Relaxed structures from a DFT study of C on N's site in free-standing monolayer h-BN

They can include metastable forms and reference structures, such as a clean host or a free molecule. Learned potentials proposed many of the starting structures, and made any amorphous part.

A slab (B81CN80, charge -1), relaxed in HSE06:
162
Lattice="22.4557 0 0 -11.2278 19.4472 0 0 0 16" pbc="T T F"
C 0 1.44 7.941
B 2.493 0.001 7.996
B 9.981 -0.001 8.024
B 12.474 -0.001 8.012
B 19.963 0.001 7.972
N 2.532 1.441 7.986
N 5.01 1.438 8.016
N 7.495 1.439 8.027
N 9.983 1.439 8.025
N 12.473 1.439 8.014
N 14.961 1.439 7.997
N 17.446 1.438 7.98
N 19.924 1.441 7.961
B 1.264 2.17 7.964
B 3.753 2.157 8.002
B 6.244 2.159 8.023
B 8.735 2.16 8.029
B 11.228 2.16 8.022
B 13.72 2.16 8.008
B 16.212 2.159 7.99
B 18.703 2.157 7.971
B 21.192 2.17 7.951
N -1.266 3.633 7.961
N 1.266 3.633 7.973
N 3.755 3.608 8.003
N 6.245 3.603 8.025
N 8.736 3.601 8.033
N 11.228 3.601 8.028
N 13.719 3.601 8.014
N 16.211 3.603 7.994
N 18.701 3.608 7.975
B -2.497 4.332 7.973
B 0 4.319 7.971
B 2.497 4.332 7.993
B 4.99 4.322 8.017
B 7.486 4.321 8.032
B 9.981 4.321 8.035
B 12.475 4.321 8.026
B 14.97 4.321 8.009
B 17.466 4.322 7.99
N -2.502 5.78 7.986
N 0 5.776 7.985
N 2.503 5.78 8.002
N 4.995 5.768 8.023
N 7.488 5.764 8.038
N 9.981 5.762 8.043
N 12.475 5.762 8.036
N 14.968 5.764 8.02
N 17.461 5.768 8.001
B -3.744 6.488 8
B -1.247 6.486 7.991
B 1.247 6.486 7.998
B 3.744 6.488 8.016
B 6.237 6.483 8.034
B 8.733 6.482 8.045
B 11.228 6.482 8.045
B 13.723 6.482 8.034
B 16.218 6.483 8.017
N -3.745 7.932 8.014
N -1.248 7.933 8.005
N 1.248 7.933 8.009
N 3.746 7.932 8.024
N 6.239 7.926 8.04
N 13.722 7.924 8.045
N 16.216 7.926 8.03
B -4.99 8.646 8.027
B -2.495 8.646 8.014
B 0 8.647 8.011
B 2.495 8.646 8.019
B 4.991 8.646 8.034
B 7.485 8.644 8.048
B 14.971 8.644 8.043
N -4.99 10.087 8.038
N -2.495 10.089 8.025
N 0 10.09 8.02
N 2.495 10.089 8.025
N 4.99 10.087 8.037
N 7.485 10.084 8.05
B -6.237 10.804 8.048
B -3.742 10.806 8.035
B -1.247 10.806 8.025
B 1.247 10.806 8.024
B 3.742 10.806 8.031
B 6.237 10.804 8.042
N -3.741 12.246 8.041
N -1.247 12.247 8.031
N 1.247 12.247 8.026
N 3.741 12.246 8.03
N 6.235 12.243 8.039
N 8.731 12.242 8.049
B -4.988 12.965 8.046
B -2.494 12.965 8.036
B 0 12.966 8.028
B 2.494 12.965 8.026
B 4.989 12.965 8.03
B 7.483 12.963 8.039
B 9.98 12.965 8.048
N -7.479 14.398 8.049
N -4.985 14.403 8.045
N -2.493 14.405 8.036
N 0 14.405 8.027
N 2.493 14.405 8.022
N 4.986 14.403 8.022
N 7.479 14.398 8.028
N 9.978 14.398 8.036
N 12.478 14.398 8.044
B -8.728 15.121 8.041
B -6.235 15.124 8.044
B -3.74 15.125 8.039
B -1.247 15.125 8.03
B 1.247 15.125 8.022
B 3.741 15.125 8.017
B 6.235 15.124 8.019
B 8.728 15.121 8.024
B 11.228 15.126 8.032
N -8.721 16.551 8.028
N -6.229 16.561 8.036
N -3.737 16.563 8.036
N -1.246 16.564 8.028
N 1.246 16.564 8.017
N 3.737 16.563 8.009
N 6.229 16.56 8.006
N 8.721 16.551 8.008
N 11.228 16.552 8.015
B -9.972 17.279 8.011
B -7.481 17.285 8.027
B -4.987 17.285 8.033
B -2.493 17.285 8.03
B 0 17.285 8.021
B 2.493 17.285 8.01
B 4.987 17.285 8.002
B 7.482 17.285 7.998
B 9.972 17.279 8
N -9.962 18.695 7.991
N -7.473 18.72 8.015
N -4.981 18.722 8.028
N -2.49 18.724 8.028
N 0 18.725 8.019
N 2.491 18.724 8.005
N 4.981 18.722 7.993
N 7.473 18.72 7.983
N 9.962 18.695 7.977
B -6.235 19.445 8.02
B -3.74 19.445 8.028
B 3.74 19.445 7.998
B 6.235 19.445 7.984
B 11.228 19.428 7.966
N 8.734 7.924 8.052
N 11.228 7.923 8.054
B 9.98 8.643 8.056
B 12.476 8.643 8.054
N 9.98 10.083 8.059
N 12.476 10.083 8.059
N 14.971 10.084 8.051
B 8.732 10.804 8.053
B 11.228 10.804 8.059
B 13.724 10.804 8.057
N -6.235 12.243 8.051
N 11.228 12.241 8.056
N 13.725 12.242 8.057
B -7.483 12.963 8.053
B 12.476 12.965 8.053

A slab (B81CN80, charge -2, net moment 1 μB), relaxed in r2SCAN+rVV10:
162
Lattice="22.4948 0 0 -11.2474 19.4811 0 0 0 16" pbc="T T F"
B 9.999 -0.001 7.799
B 12.496 -0.001 7.8
N 7.507 1.441 7.837
N 10 1.442 7.801
N 12.495 1.442 7.801
N 14.989 1.441 7.838
B 8.751 2.164 7.816
B 11.248 2.164 7.798
B 13.744 2.164 7.816
N 8.751 3.608 7.813
N 11.248 3.607 7.797
N 13.744 3.608 7.813
B 7.499 4.329 7.831
B 9.998 4.329 7.801
B 12.497 4.329 7.801
B 14.996 4.329 7.831
N 7.501 5.774 7.819
N 9.999 5.773 7.797
N 12.497 5.773 7.797
N 14.994 5.774 7.82
B 6.249 6.495 7.831
B 8.748 6.494 7.803
B 11.248 6.494 7.794
B 13.747 6.494 7.804
B 16.246 6.495 7.831
N -3.751 7.945 7.837
N 3.752 7.945 7.836
N 6.25 7.939 7.813
N 8.749 7.937 7.797
N 11.248 7.937 7.792
N 13.746 7.937 7.797
N 16.245 7.939 7.813
B -4.999 8.661 7.816
B -2.499 8.662 7.834
B 0 8.662 7.843
B 2.499 8.662 7.834
B 5 8.661 7.816
B 7.499 8.659 7.802
B 9.998 8.658 7.795
B 12.497 8.658 7.795
B 14.997 8.659 7.802
N -4.999 10.104 7.801
N -2.499 10.106 7.807
N 0 10.107 7.811
N 2.5 10.106 7.807
N 4.999 10.104 7.801
N 7.498 10.101 7.798
N 9.998 10.101 7.798
N 12.497 10.101 7.798
N 14.997 10.101 7.798
B -6.248 10.823 7.799
B -3.748 10.824 7.799
B -1.249 10.825 7.801
B 1.25 10.825 7.801
B 3.749 10.824 7.799
B 6.248 10.823 7.799
B 8.748 10.823 7.803
B 11.248 10.823 7.805
B 13.747 10.823 7.803
N -6.246 12.264 7.802
N -3.747 12.267 7.791
N -1.249 12.268 7.787
N 1.249 12.268 7.787
N 3.748 12.267 7.792
N 6.247 12.264 7.802
N 8.747 12.263 7.815
N 11.248 12.263 7.822
N 13.749 12.263 7.815
B -7.496 12.986 7.818
B -4.997 12.987 7.8
B -2.498 12.988 7.788
B 0 12.988 7.784
B 2.499 12.988 7.788
B 4.997 12.987 7.8
B 7.496 12.986 7.818
B 9.997 12.987 7.834
B 12.498 12.987 7.834
N -7.493 14.424 7.839
N -4.995 14.428 7.809
N -2.497 14.43 7.788
N 0 14.43 7.78
N 2.498 14.43 7.788
N 4.995 14.428 7.81
N 7.493 14.424 7.84
B -6.245 15.151 7.836
B -3.747 15.151 7.803
B -1.249 15.151 7.785
B 1.249 15.152 7.785
B 3.747 15.151 7.803
B 6.246 15.151 7.837
N -3.744 16.592 7.813
N -1.248 16.594 7.788
N 1.248 16.594 7.788
N 3.745 16.592 7.814
B -4.995 17.315 7.845
B -2.497 17.315 7.803
B 0 17.315 7.789
B 2.498 17.315 7.803
B 4.996 17.315 7.846
N -2.495 18.757 7.808
N 0 18.758 7.792
N 2.496 18.757 7.809
B -3.746 19.479 7.835
B 3.747 19.479 7.836
N 5.017 1.441 7.915
N 17.478 1.441 7.915
B 6.254 2.163 7.871
B 16.241 2.163 7.871
N 3.761 3.614 7.949
N 6.255 3.609 7.863
N 16.24 3.609 7.863
N 18.735 3.614 7.949
B 4.999 4.329 7.891
B 17.496 4.329 7.891
N -2.506 5.789 7.914
N 0 5.786 7.946
N 2.507 5.789 7.913
N 5.003 5.777 7.862
N 17.492 5.777 7.863
B -3.75 6.499 7.871
B -1.249 6.498 7.908
B 1.249 6.498 7.907
B 3.751 6.499 7.87
N -1.25 7.946 7.859
N 1.25 7.946 7.858
N 9.996 14.424 7.866
N 12.5 14.424 7.866
B -8.744 15.148 7.873
B 8.744 15.148 7.874
B 11.248 15.152 7.894
N -8.737 16.581 7.917
N -6.241 16.59 7.861
N 6.241 16.59 7.862
N 8.737 16.581 7.917
B -7.494 17.315 7.91
B 7.495 17.315 7.911
N -7.487 18.753 7.948
N -4.991 18.756 7.86
N 4.991 18.756 7.861
N 7.487 18.753 7.949
B -6.245 19.478 7.909
B 6.246 19.478 7.91
B 2.499 0.001 8.022
B 19.997 0.001 8.022
N 2.536 1.444 8.046
N 19.959 1.444 8.046
B 3.759 2.161 7.971
B 18.736 2.161 7.971
N -1.268 3.639 8.045
N 1.268 3.639 8.045
B -2.501 4.339 7.97
B 0 4.328 8.02
B 2.501 4.339 7.97
N 11.248 16.582 7.952
B -9.989 17.31 7.973
B 9.99 17.31 7.973
N -9.98 18.728 8.048
N 9.98 18.728 8.047
B 1.264 2.173 8.12
B 21.231 2.173 8.121
B 11.248 19.465 8.122
C 0 1.443 8.22

A slab (B81CN80, charge +1), relaxed in rev-vdW-DF2:
162
Lattice="22.5838 0 0 -11.2919 19.5581 0 0 0 16" pbc="T T F"
B 5.029 0.003 0.011
B 7.534 0 0.007
B 10.039 0 0.006
B 12.545 0 0.008
B 15.05 0 0.012
B 17.554 0.003 0.015
C 0 1.449 0.023
N 7.536 1.449 0.007
N 10.04 1.449 0.006
N 12.544 1.449 0.008
N 15.048 1.449 0.012
N 2.542 1.457 0.017
N 5.037 1.45 0.01
N 17.547 1.45 0.016
N 20.042 1.457 0.021
B 1.314 2.207 0.02
B 3.795 2.179 0.013
B 6.289 2.176 0.008
B 8.79 2.175 0.006
B 11.292 2.174 0.007
B 13.794 2.175 0.01
B 16.295 2.176 0.014
B 18.789 2.179 0.017
B 21.27 2.207 0.022
N -1.278 3.646 0.02
N 1.278 3.646 0.018
N 3.777 3.629 0.011
N 6.282 3.625 0.007
N 8.787 3.623 0.006
N 11.292 3.623 0.006
N 13.797 3.623 0.009
N 16.302 3.625 0.013
N 18.807 3.629 0.016
B 7.537 4.35 0.006
B 10.04 4.348 0.005
B 12.544 4.348 0.007
B 15.047 4.35 0.01
B 0 4.355 0.018
B 2.53 4.37 0.014
B 5.035 4.356 0.008
B 17.549 4.356 0.013
B 20.054 4.37 0.017
N -2.52 5.81 0.015
N 0 5.795 0.015
N 2.52 5.81 0.011
N 5.026 5.801 0.007
N 7.532 5.797 0.005
N 10.039 5.796 0.004
N 12.545 5.796 0.006
N 15.052 5.797 0.008
N 17.558 5.801 0.012
B -1.262 6.527 0.014
B 1.262 6.527 0.012
B 3.775 6.531 0.008
B 6.281 6.525 0.005
B 8.787 6.522 0.004
B 11.292 6.52 0.004
B 13.797 6.522 0.006
B 16.303 6.525 0.009
B 18.809 6.531 0.013
N -3.768 7.975 0.01
N -1.256 7.97 0.011
N 1.256 7.97 0.01
N 3.768 7.975 0.007
N 6.277 7.971 0.005
N 8.784 7.969 0.004
N 11.292 7.968 0.004
N 13.8 7.969 0.005
N 16.307 7.971 0.007
B -2.513 8.697 0.009
B 0 8.696 0.009
B 2.513 8.697 0.008
B 5.024 8.698 0.005
B 7.531 8.693 0.004
B 10.038 8.692 0.004
B 12.546 8.692 0.004
B 15.053 8.693 0.005
B 17.559 8.698 0.008
N -5.02 10.143 0.006
N -2.51 10.143 0.007
N 0 10.141 0.007
N 2.51 10.143 0.006
N 5.02 10.143 0.005
N 7.529 10.141 0.004
N 10.037 10.139 0.004
N 12.546 10.139 0.004
N 15.055 10.141 0.005
B -6.274 10.865 0.005
B -3.765 10.867 0.005
B -1.256 10.868 0.006
B 1.256 10.868 0.005
B 3.765 10.867 0.005
B 6.274 10.865 0.005
B 8.783 10.863 0.005
B 11.292 10.86 0.005
B 13.8 10.862 0.005
N -6.272 12.312 0.005
N -3.764 12.315 0.004
N -1.255 12.314 0.004
N 1.255 12.314 0.004
N 3.763 12.315 0.005
N 6.272 12.312 0.006
N 8.782 12.31 0.007
N 11.292 12.31 0.007
N 13.802 12.31 0.006
B -5.018 13.037 0.005
B -2.509 13.039 0.004
B 0 13.038 0.004
B 2.509 13.039 0.005
B 5.018 13.037 0.007
B 7.526 13.031 0.008
B 10.036 13.029 0.008
B 12.548 13.029 0.007
B 15.058 13.031 0.006
N -7.524 14.48 0.008
N -5.017 14.486 0.006
N -2.509 14.488 0.004
N 0 14.487 0.004
N 2.509 14.488 0.006
N 5.017 14.486 0.009
N 7.524 14.48 0.011
N 10.036 14.478 0.011
N 12.548 14.478 0.01
B -6.271 15.207 0.008
B -3.763 15.21 0.005
B -1.255 15.212 0.004
B 1.255 15.212 0.005
B 3.763 15.21 0.008
B 6.271 15.207 0.011
B 8.778 15.197 0.012
B 11.292 15.193 0.012
B 13.806 15.197 0.01
N -8.775 16.644 0.012
N 8.775 16.644 0.014
N 11.292 16.646 0.014
N -6.272 16.658 0.009
N -3.764 16.661 0.006
N -1.255 16.66 0.004
N 1.255 16.66 0.006
N 3.764 16.661 0.01
N 6.272 16.658 0.013
B -7.525 17.374 0.012
B -5.016 17.383 0.008
B -2.507 17.385 0.005
B 0 17.385 0.005
B 2.507 17.385 0.009
B 5.016 17.383 0.013
B 7.525 17.374 0.015
B 10.027 17.355 0.016
B 12.557 17.355 0.015
N -10.028 18.802 0.018
N -7.528 18.834 0.013
N -5.016 18.834 0.009
N -2.507 18.833 0.006
N 0 18.833 0.006
N 2.507 18.833 0.01
N 5.016 18.834 0.014
N 7.528 18.834 0.016
N 10.028 18.802 0.02
B 11.292 19.49 0.021
B -8.775 19.554 0.017
B 8.775 19.554 0.019

A slab (B81CN80, net moment 1 μB), relaxed in rev-vdW-DF2:
162
Lattice="22.5838 0 0 -11.2919 19.5581 0 0 0 16" pbc="T T F"
B 5.025 0 0.026
B 7.532 0 0.023
B 10.039 0 0.025
B 12.545 0 0.022
B 15.052 0 0.019
B 17.558 0 0.026
N 5.037 1.449 0.025
N 7.536 1.448 0.023
N 10.04 1.448 0.024
N 12.544 1.448 0.019
N 15.047 1.448 0.014
N 17.547 1.449 0.019
N 2.543 1.455 0.042
N 20.041 1.456 0.043
B 3.79 2.178 0.031
B 6.286 2.175 0.022
B 8.788 2.174 0.023
B 11.292 2.174 0.021
B 13.796 2.174 0.014
B 16.298 2.175 0.012
B 18.794 2.178 0.026
N -1.277 3.648 0.036
N 1.277 3.648 0.039
N 3.778 3.63 0.026
N 6.282 3.625 0.022
N 8.787 3.623 0.023
N 11.292 3.622 0.02
N 13.797 3.623 0.012
N 16.302 3.625 0.006
N 18.806 3.63 0.016
B 7.534 4.349 0.023
B 10.039 4.348 0.022
B 12.545 4.348 0.016
B 15.05 4.349 0.008
B 0 4.351 0.033
B 2.527 4.366 0.029
B 5.03 4.353 0.022
B 17.554 4.353 0.007
B 20.057 4.366 0.02
N -2.519 5.811 0.01
N 0 5.799 0.02
N 2.519 5.811 0.021
N 5.025 5.801 0.022
N 7.532 5.797 0.024
N 10.039 5.796 0.023
N 12.545 5.796 0.017
N 15.052 5.797 0.007
N 17.558 5.801 0.004
B -1.258 6.525 0.014
B 1.258 6.525 0.02
B 3.772 6.529 0.021
B 6.279 6.523 0.024
B 8.785 6.521 0.024
B 11.292 6.52 0.021
B 13.799 6.521 0.013
B 16.305 6.523 0.006
B 18.812 6.529 0.007
N -3.768 7.976 0.009
N -1.256 7.973 0.013
N 1.256 7.973 0.019
N 3.768 7.976 0.023
N 6.276 7.971 0.026
N 8.784 7.969 0.027
N 11.292 7.968 0.023
N 13.8 7.969 0.017
N 16.308 7.971 0.011
B -5.022 8.697 0.012
B -2.511 8.696 0.013
B 0 8.696 0.018
B 2.511 8.696 0.022
B 5.022 8.697 0.026
B 7.53 8.694 0.028
B 10.038 8.692 0.026
B 12.546 8.692 0.022
B 15.054 8.694 0.016
N -5.019 10.144 0.018
N -2.51 10.144 0.019
N 0 10.144 0.022
N 2.51 10.144 0.026
N 5.019 10.144 0.03
N 7.528 10.141 0.03
N 10.037 10.14 0.028
N 12.546 10.14 0.025
N 15.056 10.141 0.021
B -6.274 10.865 0.021
B -3.764 10.867 0.021
B -1.255 10.867 0.022
B 1.255 10.867 0.026
B 3.764 10.867 0.029
B 6.274 10.865 0.031
B 8.783 10.863 0.03
B 11.292 10.863 0.027
B 13.801 10.863 0.024
N -6.272 12.313 0.024
N -3.763 12.315 0.024
N -1.254 12.315 0.026
N 1.254 12.315 0.029
N 3.763 12.315 0.031
N 6.271 12.313 0.032
N 8.781 12.31 0.031
N 11.292 12.31 0.028
N 13.803 12.31 0.025
B -7.526 13.034 0.024
B -5.018 13.038 0.024
B -2.509 13.039 0.026
B 0 13.039 0.028
B 2.509 13.039 0.03
B 5.018 13.038 0.031
B 7.526 13.034 0.032
B 10.036 13.032 0.03
B 12.547 13.032 0.026
N -7.523 14.48 0.024
N -5.016 14.486 0.024
N -2.508 14.487 0.027
N 0 14.488 0.029
N 2.508 14.487 0.03
N 5.016 14.486 0.031
N 7.523 14.48 0.032
N 10.035 14.479 0.031
N 12.548 14.479 0.027
B -6.271 15.208 0.023
B -3.762 15.211 0.025
B -1.254 15.212 0.028
B 1.254 15.212 0.029
B 3.762 15.211 0.029
B 6.271 15.208 0.031
B 8.778 15.2 0.033
B 11.292 15.199 0.032
B 13.806 15.2 0.026
N -8.774 16.645 0.029
N 8.774 16.645 0.037
N 11.292 16.645 0.038
N -6.27 16.658 0.023
N -3.762 16.659 0.024
N -1.254 16.66 0.027
N 1.254 16.66 0.027
N 3.762 16.659 0.027
N 6.27 16.658 0.03
B -7.525 17.379 0.027
B -5.016 17.383 0.023
B -2.508 17.384 0.025
B 0 17.384 0.027
B 2.508 17.384 0.025
B 5.016 17.383 0.027
B 7.525 17.379 0.035
B 10.029 17.36 0.043
B 12.555 17.36 0.039
N -10.026 18.801 0.048
N -7.524 18.832 0.03
N -5.014 18.832 0.023
N -2.507 18.833 0.025
N 0 18.833 0.025
N 2.507 18.833 0.022
N 5.014 18.832 0.023
N 7.524 18.832 0.035
B -8.778 19.556 0.041
B 8.778 19.556 0.045
C 0 1.449 0.066
B 1.306 2.203 0.051
B 21.277 2.203 0.051
N 10.026 18.801 0.052
B 11.292 19.498 0.058

A slab (B81CN80, charge -1), relaxed in rev-vdW-DF2:
162
Lattice="22.5838 0 0 -11.2919 19.5581 0 0 0 16" pbc="T T F"
B 2.508 0.001 8.001
B 10.038 -0.002 7.97
B 12.546 -0.002 7.968
B 20.076 0.001 7.996
C 0 1.449 8.033
N 2.545 1.449 8.004
N 5.038 1.446 7.984
N 7.537 1.447 7.975
N 10.04 1.447 7.971
N 12.544 1.447 7.968
N 15.047 1.447 7.969
N 17.546 1.446 7.977
N 20.039 1.449 7.999
B 1.269 2.181 8.017
B 3.774 2.169 7.992
B 6.279 2.171 7.979
B 8.785 2.172 7.973
B 11.292 2.172 7.97
B 13.799 2.172 7.969
B 16.305 2.171 7.972
B 18.81 2.169 7.986
B 21.315 2.182 8.014
N 3.775 3.628 7.988
N 6.28 3.623 7.978
N 8.786 3.622 7.974
N 11.292 3.621 7.971
N 13.798 3.622 7.97
N 16.303 3.623 7.972
N 18.808 3.628 7.983
N -1.272 3.653 8
N 1.273 3.653 8.002
B 0 4.345 7.997
B 5.018 4.346 7.981
B 7.528 4.345 7.976
B 10.037 4.346 7.973
B 12.546 4.346 7.971
B 15.056 4.345 7.971
B 17.566 4.346 7.976
B -2.511 4.357 7.987
B 2.511 4.357 7.991
N -2.516 5.813 7.979
N 0 5.809 7.985
N 2.516 5.813 7.982
N 5.023 5.801 7.978
N 7.531 5.797 7.976
N 10.038 5.795 7.974
N 12.546 5.795 7.973
N 15.053 5.797 7.972
N 17.561 5.801 7.974
B -3.765 6.525 7.975
B -1.254 6.523 7.979
B 1.254 6.523 7.981
B 3.765 6.525 7.978
B 6.273 6.52 7.976
B 8.782 6.519 7.975
B 11.292 6.519 7.974
B 13.802 6.519 7.973
B 16.311 6.52 7.973
N -3.767 7.977 7.972
N -1.255 7.978 7.974
N 1.255 7.978 7.974
N 3.767 7.977 7.974
N 6.275 7.971 7.975
N 8.783 7.969 7.976
N 11.292 7.968 7.976
N 13.801 7.969 7.974
N 16.309 7.971 7.973
B -5.019 8.695 7.972
B -2.509 8.696 7.972
B 0 8.696 7.973
B 2.509 8.696 7.973
B 5.019 8.695 7.974
B 7.527 8.693 7.975
B 10.037 8.693 7.976
B 12.547 8.693 7.976
B 15.056 8.693 7.974
N -5.019 10.144 7.972
N -2.509 10.147 7.971
N 0 10.148 7.97
N 2.509 10.147 7.97
N 5.019 10.144 7.972
N 7.528 10.141 7.975
N 10.037 10.14 7.977
N 12.547 10.14 7.977
N 15.056 10.141 7.975
B -6.272 10.866 7.974
B -3.763 10.867 7.972
B -1.254 10.868 7.97
B 1.254 10.868 7.97
B 3.763 10.867 7.971
B 6.272 10.866 7.973
B 8.782 10.866 7.976
B 11.292 10.866 7.978
B 13.802 10.866 7.977
N -6.271 12.313 7.975
N -3.762 12.315 7.972
N -1.254 12.317 7.969
N 1.254 12.317 7.969
N 3.762 12.315 7.97
N 6.271 12.313 7.973
N 8.781 12.312 7.977
N 11.292 12.311 7.979
N 13.803 12.312 7.978
B -7.526 13.037 7.978
B -5.017 13.039 7.974
B -2.508 13.039 7.971
B 0 13.04 7.969
B 2.508 13.039 7.969
B 5.017 13.039 7.971
B 7.526 13.037 7.975
B 10.036 13.039 7.979
B 12.547 13.039 7.98
N -7.522 14.481 7.979
N -5.014 14.485 7.975
N -2.507 14.487 7.971
N 0 14.488 7.968
N 2.507 14.487 7.968
N 5.014 14.485 7.97
N 7.522 14.481 7.975
N 10.035 14.481 7.981
N 12.549 14.481 7.983
B -8.778 15.208 7.983
B -6.27 15.211 7.978
B -3.762 15.211 7.973
B -1.254 15.211 7.969
B 1.254 15.211 7.968
B 3.762 15.211 7.968
B 6.27 15.211 7.973
B 8.778 15.208 7.979
B 11.292 15.212 7.985
N -8.771 16.646 7.988
N 8.771 16.646 7.983
N 11.292 16.647 7.991
N -6.265 16.655 7.98
N -3.758 16.657 7.973
N -1.253 16.659 7.969
N 1.253 16.659 7.967
N 3.758 16.657 7.968
N 6.265 16.655 7.973
B -10.029 17.378 7.995
B -7.524 17.384 7.986
B -5.015 17.383 7.977
B -2.507 17.384 7.971
B 0 17.384 7.968
B 2.507 17.384 7.967
B 5.015 17.383 7.971
B 7.524 17.384 7.98
B 10.029 17.378 7.992
N -10.019 18.803 8.006
N -7.516 18.827 7.991
N -5.009 18.829 7.978
N -2.505 18.831 7.971
N 0 18.832 7.968
N 2.505 18.831 7.967
N 5.01 18.829 7.971
N 7.516 18.827 7.984
N 10.019 18.803 8.003
B 11.292 19.541 8.017
B -6.27 19.555 7.984
B -3.761 19.556 7.975
B 3.761 19.556 7.969
B 6.27 19.555 7.977
